Relaxed structures from a DFT study of SiH(CH3)3 adsorbed on Ir(111)

They can include metastable forms and reference structures, such as a clean host or a free molecule. Learned potentials proposed many of the starting structures, and made any amorphous part.

A slab (C3H10Ir96Si), relaxed in rev-vdW-DF2 with the first 64 atoms held:
110
Lattice="10.9144 0 0 -5.4572 9.4522 0 0 0 30" pbc="T T F"
Ir 1.364 0.788 6
Ir 4.093 0.788 6
Ir 6.822 0.788 6
Ir 9.55 0.788 6
Ir 0 3.151 6
Ir 2.729 3.151 6
Ir 5.457 3.151 6
Ir 8.186 3.151 6
Ir -1.364 5.514 6
Ir 1.364 5.514 6
Ir 4.093 5.514 6
Ir 6.822 5.514 6
Ir -2.729 7.877 6
Ir 0 7.877 6
Ir 2.729 7.877 6
Ir 5.457 7.877 6
Ir 0 0 8.228
Ir 2.729 0 8.228
Ir 5.457 0 8.228
Ir 8.186 0 8.228
Ir -1.364 2.363 8.228
Ir 1.364 2.363 8.228
Ir 4.093 2.363 8.228
Ir 6.822 2.363 8.228
Ir -2.729 4.726 8.228
Ir 0 4.726 8.228
Ir 2.729 4.726 8.228
Ir 5.457 4.726 8.228
Ir -4.093 7.089 8.228
Ir -1.364 7.089 8.228
Ir 1.364 7.089 8.228
Ir 4.093 7.089 8.228
Ir 0 1.575 10.456
Ir 2.729 1.575 10.456
Ir 5.457 1.575 10.456
Ir 8.186 1.575 10.456
Ir -1.364 3.938 10.456
Ir 1.364 3.938 10.456
Ir 4.093 3.938 10.456
Ir 6.822 3.938 10.456
Ir -2.729 6.301 10.456
Ir 0 6.301 10.456
Ir 2.729 6.301 10.456
Ir 5.457 6.301 10.456
Ir -4.093 8.665 10.456
Ir -1.364 8.665 10.456
Ir 1.364 8.665 10.456
Ir 4.093 8.665 10.456
Ir 1.364 0.788 12.684
Ir 4.093 0.788 12.684
Ir 6.822 0.788 12.684
Ir 9.55 0.788 12.684
Ir 0 3.151 12.684
Ir 2.729 3.151 12.684
Ir 5.457 3.151 12.684
Ir 8.186 3.151 12.684
Ir -1.364 5.514 12.684
Ir 1.364 5.514 12.684
Ir 4.093 5.514 12.684
Ir 6.822 5.514 12.684
Ir -2.729 7.877 12.684
Ir 0 7.877 12.684
Ir 2.729 7.877 12.684
Ir 5.457 7.877 12.684
Ir -1.361 2.361 14.902
Ir 1.368 2.361 14.901
Ir 4.097 2.361 14.901
Ir 6.825 2.361 14.901
Ir -2.725 4.724 14.902
Ir 0.004 4.724 14.903
Ir 2.733 4.724 14.901
Ir 5.461 4.724 14.902
Ir -4.09 7.088 14.905
Ir -1.36 7.087 14.902
Ir 1.368 7.087 14.902
Ir 4.097 7.087 14.905
Ir -5.454 9.449 14.905
Ir -2.725 9.45 14.902
Ir 0.004 9.45 14.901
Ir 2.732 9.45 14.902
Ir 0.013 1.573 17.084
Ir 2.742 1.571 17.083
Ir 5.47 1.568 17.084
Ir 8.198 1.571 17.083
Ir -1.351 3.931 17.085
Ir 1.377 3.931 17.085
Ir 4.104 3.929 17.083
Ir 6.836 3.929 17.083
Ir -2.712 6.292 17.084
Ir 0.013 6.294 17.085
Ir 2.738 6.292 17.084
Ir 5.47 6.29 17.09
Ir -4.077 8.659 17.09
Ir -1.349 8.657 17.083
Ir 1.374 8.656 17.083
Ir 4.102 8.659 17.09
H 5.491 6.101 19.595
H 3.931 8.739 19.579
H -3.919 8.768 19.595
C 5.486 6.101 20.706
C 3.919 8.742 20.691
C -3.925 8.779 20.707
H 9.323 0.343 21.008
H 1.554 0.382 21.018
H 4.599 5.532 21.023
H 6.385 5.554 21.031
H 2.992 8.237 21.002
H -2.99 8.299 21.036
Si 5.462 7.876 21.323
H 5.453 7.88 22.823

A slab (C3H10Ir96Si), relaxed in rev-vdW-DF2 with the first 64 atoms held:
110
Lattice="10.9144 0 0 -5.4572 9.4522 0 0 0 30" pbc="T T F"
Ir 1.364 0.788 6
Ir 4.093 0.788 6
Ir 6.822 0.788 6
Ir 9.55 0.788 6
Ir 0 3.151 6
Ir 2.729 3.151 6
Ir 5.457 3.151 6
Ir 8.186 3.151 6
Ir -1.364 5.514 6
Ir 1.364 5.514 6
Ir 4.093 5.514 6
Ir 6.822 5.514 6
Ir -2.729 7.877 6
Ir 0 7.877 6
Ir 2.729 7.877 6
Ir 5.457 7.877 6
Ir 0 0 8.228
Ir 2.729 0 8.228
Ir 5.457 0 8.228
Ir 8.186 0 8.228
Ir -1.364 2.363 8.228
Ir 1.364 2.363 8.228
Ir 4.093 2.363 8.228
Ir 6.822 2.363 8.228
Ir -2.729 4.726 8.228
Ir 0 4.726 8.228
Ir 2.729 4.726 8.228
Ir 5.457 4.726 8.228
Ir -4.093 7.089 8.228
Ir -1.364 7.089 8.228
Ir 1.364 7.089 8.228
Ir 4.093 7.089 8.228
Ir 0 1.575 10.456
Ir 2.729 1.575 10.456
Ir 5.457 1.575 10.456
Ir 8.186 1.575 10.456
Ir -1.364 3.938 10.456
Ir 1.364 3.938 10.456
Ir 4.093 3.938 10.456
Ir 6.822 3.938 10.456
Ir -2.729 6.301 10.456
Ir 0 6.301 10.456
Ir 2.729 6.301 10.456
Ir 5.457 6.301 10.456
Ir -4.093 8.665 10.456
Ir -1.364 8.665 10.456
Ir 1.364 8.665 10.456
Ir 4.093 8.665 10.456
Ir 1.364 0.788 12.684
Ir 4.093 0.788 12.684
Ir 6.822 0.788 12.684
Ir 9.55 0.788 12.684
Ir 0 3.151 12.684
Ir 2.729 3.151 12.684
Ir 5.457 3.151 12.684
Ir 8.186 3.151 12.684
Ir -1.364 5.514 12.684
Ir 1.364 5.514 12.684
Ir 4.093 5.514 12.684
Ir 6.822 5.514 12.684
Ir -2.729 7.877 12.684
Ir 0 7.877 12.684
Ir 2.729 7.877 12.684
Ir 5.457 7.877 12.684
Ir -1.36 2.361 14.901
Ir 1.368 2.361 14.901
Ir 4.097 2.361 14.902
Ir 6.825 2.36 14.902
Ir -2.724 4.723 14.901
Ir 0.004 4.723 14.901
Ir 2.732 4.724 14.901
Ir 5.461 4.724 14.902
Ir -4.089 7.087 14.902
Ir -1.36 7.087 14.902
Ir 1.368 7.088 14.903
Ir 4.097 7.087 14.902
Ir -2.724 9.45 14.902
Ir 2.732 9.45 14.903
Ir -5.454 9.45 14.901
Ir 0.004 9.45 14.906
Ir 0.013 1.568 17.084
Ir 2.738 1.57 17.083
Ir 5.47 1.573 17.09
Ir 8.202 1.57 17.083
Ir -1.352 3.931 17.085
Ir 1.377 3.931 17.084
Ir 4.105 3.934 17.083
Ir 6.835 3.934 17.084
Ir -2.718 6.292 17.084
Ir 0.012 6.29 17.083
Ir 2.743 6.292 17.084
Ir 5.47 6.294 17.086
Ir -4.083 8.656 17.084
Ir -1.356 8.655 17.09
Ir 1.381 8.655 17.091
Ir 4.109 8.657 17.084
H 5.456 1.761 19.588
H -1.531 8.556 19.599
H 1.533 8.564 19.575
C 5.462 1.765 20.7
C -1.526 8.553 20.71
C 1.546 8.561 20.687
H 4.569 2.322 21.023
H 6.355 2.326 21.013
H -1.558 7.501 21.029
H 1.589 7.508 21.003
H -2.455 9.045 21.036
H 2.478 9.058 20.997
Si 0.013 9.444 21.321
H 0.025 9.443 22.821

A slab (C3H10Ir96Si), relaxed in rev-vdW-DF2 with the first 64 atoms held:
110
Lattice="10.9144 0 0 -5.4572 9.4522 0 0 0 30" pbc="T T F"
Ir 1.364 0.788 6
Ir 4.093 0.788 6
Ir 6.822 0.788 6
Ir 9.55 0.788 6
Ir 0 3.151 6
Ir 2.729 3.151 6
Ir 5.457 3.151 6
Ir 8.186 3.151 6
Ir -1.364 5.514 6
Ir 1.364 5.514 6
Ir 4.093 5.514 6
Ir 6.822 5.514 6
Ir -2.729 7.877 6
Ir 0 7.877 6
Ir 2.729 7.877 6
Ir 5.457 7.877 6
Ir 0 0 8.228
Ir 2.729 0 8.228
Ir 5.457 0 8.228
Ir 8.186 0 8.228
Ir -1.364 2.363 8.228
Ir 1.364 2.363 8.228
Ir 4.093 2.363 8.228
Ir 6.822 2.363 8.228
Ir -2.729 4.726 8.228
Ir 0 4.726 8.228
Ir 2.729 4.726 8.228
Ir 5.457 4.726 8.228
Ir -4.093 7.089 8.228
Ir -1.364 7.089 8.228
Ir 1.364 7.089 8.228
Ir 4.093 7.089 8.228
Ir 0 1.575 10.456
Ir 2.729 1.575 10.456
Ir 5.457 1.575 10.456
Ir 8.186 1.575 10.456
Ir -1.364 3.938 10.456
Ir 1.364 3.938 10.456
Ir 4.093 3.938 10.456
Ir 6.822 3.938 10.456
Ir -2.729 6.301 10.456
Ir 0 6.301 10.456
Ir 2.729 6.301 10.456
Ir 5.457 6.301 10.456
Ir -4.093 8.665 10.456
Ir -1.364 8.665 10.456
Ir 1.364 8.665 10.456
Ir 4.093 8.665 10.456
Ir 1.364 0.788 12.684
Ir 4.093 0.788 12.684
Ir 6.822 0.788 12.684
Ir 9.55 0.788 12.684
Ir 0 3.151 12.684
Ir 2.729 3.151 12.684
Ir 5.457 3.151 12.684
Ir 8.186 3.151 12.684
Ir -1.364 5.514 12.684
Ir 1.364 5.514 12.684
Ir 4.093 5.514 12.684
Ir 6.822 5.514 12.684
Ir -2.729 7.877 12.684
Ir 0 7.877 12.684
Ir 2.729 7.877 12.684
Ir 5.457 7.877 12.684
Ir -1.36 2.361 14.901
Ir 1.368 2.361 14.901
Ir 4.097 2.361 14.902
Ir 6.825 2.36 14.902
Ir -2.724 4.723 14.901
Ir 0.004 4.723 14.901
Ir 2.732 4.724 14.901
Ir 5.461 4.724 14.902
Ir -4.089 7.087 14.902
Ir -1.36 7.087 14.902
Ir 1.368 7.087 14.903
Ir 4.097 7.087 14.902
Ir -2.725 9.45 14.902
Ir 2.732 9.45 14.903
Ir -5.454 9.45 14.901
Ir 0.004 9.45 14.906
Ir 0.013 1.568 17.084
Ir 2.738 1.57 17.083
Ir 5.47 1.573 17.09
Ir 8.202 1.57 17.083
Ir -1.352 3.931 17.085
Ir 1.377 3.931 17.084
Ir 4.105 3.934 17.084
Ir 6.835 3.934 17.084
Ir -2.718 6.292 17.084
Ir 0.012 6.29 17.083
Ir 2.743 6.292 17.084
Ir 5.47 6.294 17.086
Ir -4.083 8.656 17.084
Ir -1.356 8.655 17.09
Ir 1.381 8.655 17.091
Ir 4.109 8.657 17.084
H 5.489 1.765 19.592
H 1.532 8.546 19.584
H -1.532 8.58 19.588
C 5.495 1.766 20.704
C 1.533 8.535 20.696
C -1.538 8.582 20.7
H 4.613 2.338 21.028
H 6.398 2.309 21.02
H -1.595 7.531 21.021
H 1.551 7.479 21.005
H 2.471 9.01 21.02
H -2.461 9.093 21.014
Si 0.012 9.443 21.322
H 0.014 9.439 22.822

A slab (C3H10Ir96Si), relaxed in rev-vdW-DF2 with the first 64 atoms held:
110
Lattice="10.9144 0 0 -5.4572 9.4522 0 0 0 30" pbc="T T F"
Ir 1.364 0.788 6
Ir 4.093 0.788 6
Ir 6.822 0.788 6
Ir 9.55 0.788 6
Ir 0 3.151 6
Ir 2.729 3.151 6
Ir 5.457 3.151 6
Ir 8.186 3.151 6
Ir -1.364 5.514 6
Ir 1.364 5.514 6
Ir 4.093 5.514 6
Ir 6.822 5.514 6
Ir -2.729 7.877 6
Ir 0 7.877 6
Ir 2.729 7.877 6
Ir 5.457 7.877 6
Ir 0 0 8.228
Ir 2.729 0 8.228
Ir 5.457 0 8.228
Ir 8.186 0 8.228
Ir -1.364 2.363 8.228
Ir 1.364 2.363 8.228
Ir 4.093 2.363 8.228
Ir 6.822 2.363 8.228
Ir -2.729 4.726 8.228
Ir 0 4.726 8.228
Ir 2.729 4.726 8.228
Ir 5.457 4.726 8.228
Ir -4.093 7.089 8.228
Ir -1.364 7.089 8.228
Ir 1.364 7.089 8.228
Ir 4.093 7.089 8.228
Ir 0 1.575 10.456
Ir 2.729 1.575 10.456
Ir 5.457 1.575 10.456
Ir 8.186 1.575 10.456
Ir -1.364 3.938 10.456
Ir 1.364 3.938 10.456
Ir 4.093 3.938 10.456
Ir 6.822 3.938 10.456
Ir -2.729 6.301 10.456
Ir 0 6.301 10.456
Ir 2.729 6.301 10.456
Ir 5.457 6.301 10.456
Ir -4.093 8.665 10.456
Ir -1.364 8.665 10.456
Ir 1.364 8.665 10.456
Ir 4.093 8.665 10.456
Ir 1.364 0.788 12.684
Ir 4.093 0.788 12.684
Ir 6.822 0.788 12.684
Ir 9.55 0.788 12.684
Ir 0 3.151 12.684
Ir 2.729 3.151 12.684
Ir 5.457 3.151 12.684
Ir 8.186 3.151 12.684
Ir -1.364 5.514 12.684
Ir 1.364 5.514 12.684
Ir 4.093 5.514 12.684
Ir 6.822 5.514 12.684
Ir -2.729 7.877 12.684
Ir 0 7.877 12.684
Ir 2.729 7.877 12.684
Ir 5.457 7.877 12.684
Ir -1.361 2.361 14.901
Ir 1.368 2.361 14.902
Ir 4.096 2.361 14.906
Ir 6.825 2.361 14.903
Ir -2.724 4.724 14.901
Ir 0.003 4.724 14.901
Ir 2.733 4.723 14.902
Ir 5.461 4.723 14.902
Ir -4.089 7.086 14.901
Ir -1.36 7.086 14.901
Ir 1.368 7.087 14.901
Ir 4.097 7.087 14.902
Ir -5.453 9.45 14.902
Ir 2.732 9.45 14.902
Ir -2.725 9.45 14.902
Ir 0.003 9.45 14.903
Ir 0.01 1.567 17.083
Ir 2.737 1.565 17.09
Ir 5.474 1.565 17.091
Ir 8.201 1.567 17.084
Ir -1.352 3.931 17.084
Ir 1.374 3.932 17.083
Ir 4.106 3.935 17.091
Ir 6.837 3.933 17.083
Ir -2.716 6.294 17.085
Ir 0.013 6.294 17.084
Ir 2.741 6.296 17.084
Ir 5.471 6.296 17.084
Ir -4.082 8.655 17.083
Ir -1.352 8.653 17.083
Ir 1.379 8.655 17.084
Ir 4.106 8.657 17.086
H 2.548 1.435 19.585
H 5.616 1.446 19.585
H 4.08 4.089 19.589
C 2.546 1.427 20.697
C 5.617 1.437 20.697
C 4.073 4.092 20.701
H 2.513 0.373 21.011
H 5.656 0.382 21.009
H 1.614 1.916 21.019
H 6.547 1.931 21.02
H 3.175 4.646 21.015
H 4.961 4.655 21.026
Si 4.079 2.318 21.32
H 4.079 2.314 22.821
